Relaxed structures: P-3m1 Pr2O3(01-11) on P21/c TaON(100)

3 cells of Pr2O3(01-11) on 3 of TaON(100), with [1-213] along [011]; the film is strained by +0.7% and −3.6% in the plane and +2.9% along its normal. The learned potential PET-MAD placed the film on the substrate, for up to three pairs of terminations. DFT then relaxed up to 6 Å on each side of the interface, with the rest of the substrate held and the rest of the film rigid, and the same atoms of each slab alone.

The interface (48 N, 111 O, 42 Pr and 48 Ta atoms), relaxed in r2SCAN+rVV10:
249
Lattice="5.0313 5.1739 0 -10.0627 5.1739 0 0 0 53.76" pbc="T T F"
O -3.683 2.797 6.763
O 1.349 2.797 6.763
O -8.894 5.383 6.764
O -3.862 5.383 6.764
O 1.169 5.383 6.764
O -3.683 7.971 6.763
Ta -4.674 3.987 7.909
Ta 0.358 3.987 7.909
Ta -7.905 6.575 7.906
Ta -2.874 6.575 7.906
Ta 2.157 6.575 7.906
Ta -4.674 9.161 7.909
N -1.252 2.757 8.499
N -6.296 5.346 8.496
N -1.265 5.346 8.496
N 3.767 5.346 8.496
N -6.283 7.931 8.499
N -1.252 7.931 8.499
N -3.812 2.645 9.252
N 1.22 2.645 9.252
N -8.768 5.233 9.251
N -3.737 5.233 9.251
N 1.295 5.233 9.251
N -3.812 7.819 9.252
Ta -0.277 1.399 9.866
Ta -7.27 3.986 9.864
Ta -2.238 3.986 9.864
Ta 2.793 3.986 9.864
Ta -5.309 6.573 9.866
Ta -0.277 6.573 9.866
O -1.636 2.288 10.991
O -5.911 4.876 10.99
O -0.88 4.875 10.99
O 4.152 4.875 10.99
O -6.667 7.462 10.991
O -1.636 7.462 10.991
O 0.857 1.373 11.644
O -3.372 3.96 11.643
O 1.659 3.96 11.643
O -4.174 6.547 11.644
O 0.858 6.547 11.644
O -3.372 9.134 11.643
Ta -2.74 2.242 12.748
Ta -4.807 4.829 12.748
Ta 0.225 4.829 12.748
Ta -7.772 7.416 12.748
Ta -2.74 7.416 12.748
Ta -4.807 10.003 12.748
N -1.29 0.995 13.479
N -6.257 3.582 13.479
N -1.226 3.582 13.479
N -6.321 6.169 13.479
N -1.29 6.169 13.479
N -6.257 8.756 13.479
N -3.805 3.473 14.038
N 1.226 3.473 14.038
N -8.773 6.06 14.038
N -3.742 6.06 14.038
N 1.29 6.06 14.038
N -3.805 8.647 14.038
Ta -0.225 2.226 14.77
Ta -7.322 4.813 14.77
Ta -2.291 4.813 14.77
Ta 2.74 4.813 14.77
Ta -5.256 7.4 14.77
Ta -0.225 7.4 14.77
O -0.864 0.496 15.894
O -1.652 3.083 15.894
O -5.895 5.67 15.894
O -0.864 5.67 15.894
O -6.683 8.257 15.894
O -1.652 8.257 15.894
O -4.168 2.208 16.512
O 0.864 2.208 16.512
O -8.411 4.795 16.512
O -3.379 4.795 16.512
O 1.652 4.795 16.512
O -4.168 7.382 16.512
Ta 0.225 0.478 17.636
Ta -2.74 3.065 17.636
Ta 2.291 3.065 17.636
Ta -4.807 5.652 17.636
Ta 0.225 5.652 17.636
Ta -2.74 8.239 17.636
N -1.29 1.818 18.367
N -6.257 4.405 18.367
N -1.226 4.405 18.367
N 3.805 4.405 18.367
N -6.321 6.992 18.367
N -1.29 6.992 18.367
N 1.29 1.709 18.926
N -3.805 4.296 18.926
N 1.226 4.296 18.926
N -3.742 6.883 18.926
N 1.29 6.883 18.926
N -3.805 9.47 18.926
Ta -5.256 3.049 19.658
Ta -0.225 3.049 19.658
Ta -7.322 5.636 19.658
Ta -2.291 5.636 19.658
Ta 2.74 5.636 19.658
Ta -5.256 8.223 19.658
O -0.853 1.331 20.754
O -6.696 3.889 20.769
O -1.644 3.921 20.786
O 3.39 3.899 20.79
O -5.914 6.496 20.788
O -0.839 6.491 20.769
O -4.144 3.031 21.441
O 0.901 3.026 21.395
O -8.422 5.602 21.39
O -3.37 5.624 21.403
O 1.655 5.598 21.396
O -4.189 8.196 21.404
Ta 0.238 1.33 22.479
Ta -4.815 6.459 22.523
Ta 0.252 6.458 22.536
Ta -2.76 9.034 22.501
Ta -2.729 3.906 22.559
Ta 2.291 3.883 22.558
N -1.282 2.634 23.148
N 3.841 5.233 23.146
N -6.31 5.204 23.184
N -1.188 5.262 23.246
N -1.32 7.787 23.19
N -6.313 7.792 23.416
N 1.255 2.541 23.85
N -8.822 5.144 23.84
N -3.912 5.108 23.768
N 1.29 5.127 23.817
N -3.757 7.686 23.828
N -3.744 2.516 23.954
Ta -2.126 1.303 24.427
Ta -5.356 3.781 24.422
Ta -7.353 6.433 24.505
Ta -0.238 3.953 24.617
Ta -2.373 6.391 24.646
Ta -5.207 9.122 24.582
O -2.023 4.476 25.31
O -0.827 2.196 25.603
O 3.45 4.931 25.647
O -6.435 4.822 25.695
O -0.986 7.398 25.687
O -7.064 7.312 26.169
O -4.406 8.874 26.233
O 0.279 4.529 26.423
O -3.307 6.344 26.418
Pr 1.045 2.558 27.602
Pr -2.195 4.366 27.64
Pr -5.447 6.091 27.571
Pr -2.427 8.314 27.588
O -4.536 3.781 27.939
Pr 4.389 4.771 27.995
Pr 0.978 6.444 27.991
O -8.245 5.462 28.143
O -1.516 1.986 28.202
O 2.14 4.421 28.564
O -1.257 6.345 28.587
O -4.523 7.955 28.693
O -5.802 5.785 29.829
O 0.885 2.384 29.896
O -2.438 4.149 29.96
O 1.1 6.628 30.497
Pr -1.307 2.236 30.626
Pr -4.672 3.931 30.605
Pr -8.008 5.622 30.601
O 4.439 4.91 30.67
O -2.241 8.382 30.91
Pr 1.911 4.199 30.962
Pr -1.478 5.989 30.99
Pr -4.797 7.66 30.998
O -0.263 4.14 31.804
O -3.677 5.789 31.793
O -6.998 7.516 31.774
O -1.631 1.791 32.906
O -4.985 3.516 32.906
O -8.339 5.24 32.906
Pr 4.532 5.089 33.652
Pr 1.178 6.814 33.652
Pr -2.176 8.539 33.652
O 1.97 4.36 33.863
O -1.384 6.085 33.863
O -4.738 7.809 33.863
Pr -0.594 3.63 34.066
Pr -3.948 5.354 34.066
Pr -7.302 7.079 34.066
O 0.539 1.756 34.816
O -2.815 3.481 34.816
O -6.169 5.205 34.816
O 4.283 4.672 35.926
O 0.928 6.396 35.926
O -2.426 8.121 35.926
Pr 2.06 4.521 36.672
Pr -1.294 6.245 36.672
Pr -4.649 7.97 36.672
O -0.502 3.791 36.884
O -3.856 5.516 36.884
O -7.21 7.24 36.884
Pr 0.288 1.337 37.087
Pr -3.066 3.061 37.087
Pr -6.42 4.786 37.087
O -1.933 1.188 37.837
O -5.287 2.912 37.837
O -8.641 4.637 37.837
O 1.81 4.103 38.947
O -1.544 5.828 38.947
O -4.898 7.552 38.947
Pr -0.412 3.952 39.693
Pr -3.767 5.677 39.693
Pr -7.121 7.401 39.693
O 0.38 1.498 39.904
O -2.974 3.223 39.904
O -6.328 4.947 39.904
Pr 2.847 5.942 40.107
Pr -0.507 7.667 40.107
Pr -3.861 9.391 40.107
O 0.626 5.793 40.857
O -2.728 7.518 40.857
O -6.082 9.242 40.857
O -0.675 3.543 41.99
O -4.029 5.268 41.99
O -7.383 6.992 41.99
Pr 0.473 1.648 42.73
Pr -2.881 3.372 42.73
Pr -6.235 5.097 42.73
O 2.914 6.116 43.074
O -0.44 7.841 43.074
O -3.794 9.566 43.074
Pr 0.335 5.402 43.211
Pr -3.019 7.127 43.211
Pr -6.374 8.852 43.211
O 1.464 3.482 43.935
O -1.891 5.206 43.935
O -5.245 6.931 43.935
O 0.186 1.305 45.003
O -3.168 3.03 45.003
O -6.522 4.754 45.003
Pr -2.006 1.149 45.74
Pr -5.36 2.874 45.74
Pr -8.714 4.598 45.74
O 0.506 5.663 45.845
O -2.848 7.388 45.845
O -6.202 9.113 45.845
Pr 1.146 3.128 46.238
Pr -2.208 4.852 46.238
Pr -5.563 6.577 46.238
O -1.068 2.939 46.909
O -4.422 4.663 46.909
O -7.776 6.388 46.909

The strained slab of P-3m1 Pr2O3(01-11) alone (63 O and 42 Pr atoms), relaxed in r2SCAN+rVV10:
105
Lattice="5.0313 5.1739 0 -10.0627 5.1739 0 0 0 33.6" pbc="T T F"
O 0.098 4.69 6.817
O -3.256 6.415 6.816
O -6.61 8.14 6.817
Pr 1.259 2.806 7.528
Pr -2.096 4.53 7.528
Pr -5.449 6.255 7.528
O -1.501 1.969 7.89
O -4.854 3.693 7.889
O -8.209 5.418 7.889
Pr 4.39 4.756 8.015
Pr 1.035 6.48 8.014
Pr -2.319 8.205 8.012
O 2.196 4.605 8.74
O -1.159 6.33 8.74
O -4.511 8.054 8.74
O 0.905 2.409 9.794
O -2.449 4.135 9.794
O -5.803 5.859 9.794
Pr -1.31 2.231 10.509
Pr -4.665 3.955 10.509
Pr -8.019 5.68 10.509
O 4.486 4.949 10.663
O 1.132 6.674 10.663
O -2.222 8.398 10.664
Pr 1.896 4.232 10.992
Pr -1.458 5.957 10.992
Pr -4.812 7.681 10.992
O -0.302 4.08 11.728
O -3.657 5.805 11.728
O -7.011 7.529 11.728
O -1.618 1.813 12.828
O -4.973 3.538 12.828
O -8.327 5.262 12.828
Pr 4.545 5.111 13.574
Pr 1.19 6.836 13.574
Pr -2.164 8.561 13.574
O 1.983 4.382 13.786
O -1.371 6.107 13.786
O -4.726 7.831 13.786
Pr -0.581 3.652 13.989
Pr -3.935 5.377 13.989
Pr -7.29 7.101 13.989
O 0.552 1.778 14.739
O -2.802 3.503 14.739
O -6.156 5.228 14.739
O 4.295 4.694 15.849
O 0.941 6.418 15.849
O -2.413 8.143 15.849
Pr 2.072 4.543 16.595
Pr -1.282 6.267 16.595
Pr -4.636 7.992 16.595
O -0.49 3.813 16.806
O -3.844 5.538 16.806
O -7.198 7.263 16.806
Pr 0.301 1.359 17.009
Pr -3.053 3.083 17.009
Pr -6.408 4.808 17.009
O -1.92 1.21 17.759
O -5.274 2.934 17.759
O -8.629 4.659 17.759
O 1.823 4.125 18.869
O -1.532 5.85 18.869
O -4.886 7.574 18.869
Pr -0.4 3.974 19.615
Pr -3.754 5.699 19.615
Pr -7.108 7.423 19.615
O 0.392 1.52 19.827
O -2.962 3.245 19.827
O -6.316 4.969 19.827
Pr 2.86 5.964 20.029
Pr -0.494 7.689 20.029
Pr -3.849 9.413 20.029
O 0.639 5.815 20.779
O -2.715 7.54 20.779
O -6.07 9.264 20.779
O -0.662 3.565 21.913
O -4.016 5.29 21.913
O -7.371 7.014 21.913
Pr 0.485 1.67 22.652
Pr -2.869 3.394 22.652
Pr -6.223 5.119 22.652
O 2.927 6.139 22.996
O -0.427 7.863 22.996
O -3.782 9.588 22.996
Pr 0.347 5.424 23.134
Pr -3.007 7.149 23.134
Pr -6.361 8.874 23.134
O 1.476 3.504 23.858
O -1.878 5.228 23.858
O -5.232 6.953 23.858
O 0.199 1.327 24.925
O -3.156 3.052 24.925
O -6.51 4.777 24.925
Pr -1.994 1.171 25.663
Pr -5.348 2.896 25.663
Pr -8.702 4.621 25.663
O 0.519 5.686 25.767
O -2.836 7.41 25.767
O -6.19 9.135 25.767
Pr 1.158 3.15 26.161
Pr -2.196 4.874 26.161
Pr -5.55 6.599 26.161
O -1.055 2.961 26.831
O -4.409 4.685 26.831
O -7.763 6.41 26.831
